Relaxed structures: I41md TaP(001) on Fm-3m Cu(100)

5 cells of TaP(001) on 9 of Cu(100), with [120] along [011]; the film is strained by +2.1% and +2.1% in the plane and −1.6% along its normal. The learned potential PET-MAD placed the film on the substrate, for up to three pairs of terminations. DFT then relaxed up to 6 Å on each side of the interface, with the rest of the substrate held and the rest of the film rigid, and the same atoms of each slab alone.

The interface (63 Cu, 25 P and 25 Ta atoms), relaxed in r2SCAN+rVV10:
113
Lattice="7.5718 0 0 0 7.5718 0 0 0 38.4" pbc="T T F"
Cu 0 2.523 6.882
Cu 2.524 2.523 6.882
Cu 5.048 2.523 6.882
Cu 0 5.047 6.882
Cu 2.524 5.047 6.882
Cu 5.048 5.047 6.882
Cu 0 7.57 6.882
Cu 2.524 7.57 6.882
Cu 5.048 7.57 6.882
Cu 1.261 1.261 8.6
Cu 3.785 1.261 8.6
Cu 6.309 1.261 8.6
Cu 1.261 3.784 8.6
Cu 3.785 3.784 8.6
Cu 6.309 3.784 8.6
Cu 1.261 6.308 8.6
Cu 3.785 6.308 8.6
Cu 6.309 6.308 8.6
Cu 0.001 0.001 10.378
Cu 2.525 0.001 10.378
Cu 5.048 0.001 10.378
Cu 0.001 2.525 10.378
Cu 2.525 2.525 10.378
Cu 5.048 2.525 10.378
Cu 0.001 5.049 10.378
Cu 2.525 5.049 10.378
Cu 5.048 5.049 10.378
Cu 1.262 1.262 12.132
Cu 3.786 1.262 12.132
Cu 6.31 1.262 12.132
Cu 1.262 3.786 12.132
Cu 3.786 3.786 12.132
Cu 6.31 3.786 12.132
Cu 1.262 6.31 12.132
Cu 3.786 6.31 12.132
Cu 6.31 6.31 12.132
Cu 2.521 0.001 13.905
Cu 5.055 0.005 13.904
Cu -0.001 2.528 13.904
Cu 2.524 2.523 13.926
Cu 5.049 2.521 13.904
Cu 2.527 5.045 13.906
Cu 7.565 5.043 13.904
Cu 5.04 5.058 13.911
Cu 0.008 7.562 13.911
Cu 3.823 1.235 15.647
Cu 1.225 3.811 15.648
Cu 6.31 6.311 15.629
Cu 1.233 1.225 15.661
Cu 6.344 1.294 15.693
Cu 3.815 3.819 15.663
Cu 6.276 3.759 15.694
Cu 1.291 6.283 15.697
Cu 3.757 6.335 15.696
Cu 2.522 2.519 17.175
Cu 5.133 0.036 17.384
Cu 7.489 5.018 17.39
Cu 5.006 5.126 17.42
Cu 0.042 7.498 17.418
Cu 2.51 0.037 17.574
Cu 5.01 2.49 17.581
Cu 0.036 2.564 17.579
Cu 2.541 5.001 17.568
Ta 7.019 1.008 19.631
Ta 2.539 2.531 19.595
Ta 5.632 4.049 19.628
Ta 1.019 5.622 19.618
Ta 4.059 7.005 19.619
P 1.78 0.284 20.447
P 4.774 1.766 20.435
P 0.304 3.291 20.436
P 3.299 4.774 20.449
P 6.325 6.314 20.459
Ta 6.325 2.528 22.333
Ta 3.292 1.012 22.354
Ta 1.787 4.044 22.354
Ta 4.814 5.55 22.358
Ta 0.265 7.078 22.357
P 5.565 0.26 23.264
P 1.022 1.775 23.263
P 4.057 3.281 23.263
P 7.085 4.796 23.264
P 2.54 6.314 23.263
Ta 1.783 0.257 25.137
Ta 4.812 1.771 25.137
Ta 0.268 3.286 25.137
Ta 3.297 4.8 25.137
Ta 6.326 6.314 25.137
P 7.084 1.013 26.049
P 2.541 2.527 26.049
P 5.57 4.042 26.049
P 1.027 5.556 26.049
P 4.055 7.07 26.049
Ta 5.574 0.25 27.912
Ta 1.031 1.765 27.912
Ta 4.06 3.279 27.912
Ta 7.088 4.793 27.912
Ta 2.545 6.308 27.912
P 3.304 1.008 28.845
P 6.332 2.522 28.845
P 1.789 4.037 28.845
P 4.818 5.551 28.845
P 0.275 7.065 28.845
Ta 7.093 1.007 30.783
Ta 2.55 2.522 30.783
Ta 5.578 4.036 30.783
Ta 1.035 5.55 30.783
Ta 4.064 7.065 30.783
P 1.79 0.249 31.646
P 4.819 1.763 31.646
P 0.275 3.277 31.646
P 3.304 4.792 31.646
P 6.333 6.306 31.646

The strained slab of I41md TaP(001) alone (25 P and 25 Ta atoms), relaxed in r2SCAN+rVV10:
50
Lattice="7.5718 0 0 0 7.5718 0 0 0 25.6" pbc="T T F"
Ta 7.086 1.017 6.833
Ta 2.544 2.531 6.833
Ta 5.573 4.045 6.833
Ta 1.029 5.559 6.834
Ta 4.058 7.074 6.834
P 1.786 0.259 7.408
P 4.815 1.774 7.408
P 0.272 3.288 7.408
P 3.301 4.802 7.408
P 6.33 6.316 7.408
Ta 3.302 1.013 9.385
Ta 6.331 2.528 9.385
Ta 1.788 4.042 9.384
Ta 4.816 5.556 9.385
Ta 0.273 7.071 9.385
P 5.573 0.256 10.315
P 1.03 1.77 10.315
P 4.059 3.285 10.315
P 7.088 4.799 10.315
P 2.545 6.314 10.315
Ta 1.788 0.257 12.193
Ta 4.816 1.771 12.193
Ta 0.273 3.285 12.193
Ta 3.302 4.8 12.193
Ta 6.331 6.314 12.193
P 7.089 1.013 13.105
P 2.546 2.527 13.105
P 5.574 4.041 13.105
P 1.031 5.556 13.105
P 4.06 7.07 13.105
Ta 5.579 0.25 14.968
Ta 1.035 1.764 14.968
Ta 4.064 3.279 14.968
Ta 7.093 4.793 14.968
Ta 2.55 6.307 14.968
P 3.308 1.007 15.902
P 6.337 2.522 15.902
P 1.794 4.036 15.902
P 4.823 5.55 15.902
P 0.279 7.065 15.902
Ta 7.097 1.007 17.839
Ta 2.554 2.521 17.839
Ta 5.583 4.036 17.839
Ta 1.04 5.55 17.839
Ta 4.069 7.064 17.839
P 1.794 0.248 18.702
P 4.823 1.763 18.702
P 0.28 3.277 18.702
P 3.309 4.791 18.702
P 6.337 6.306 18.702
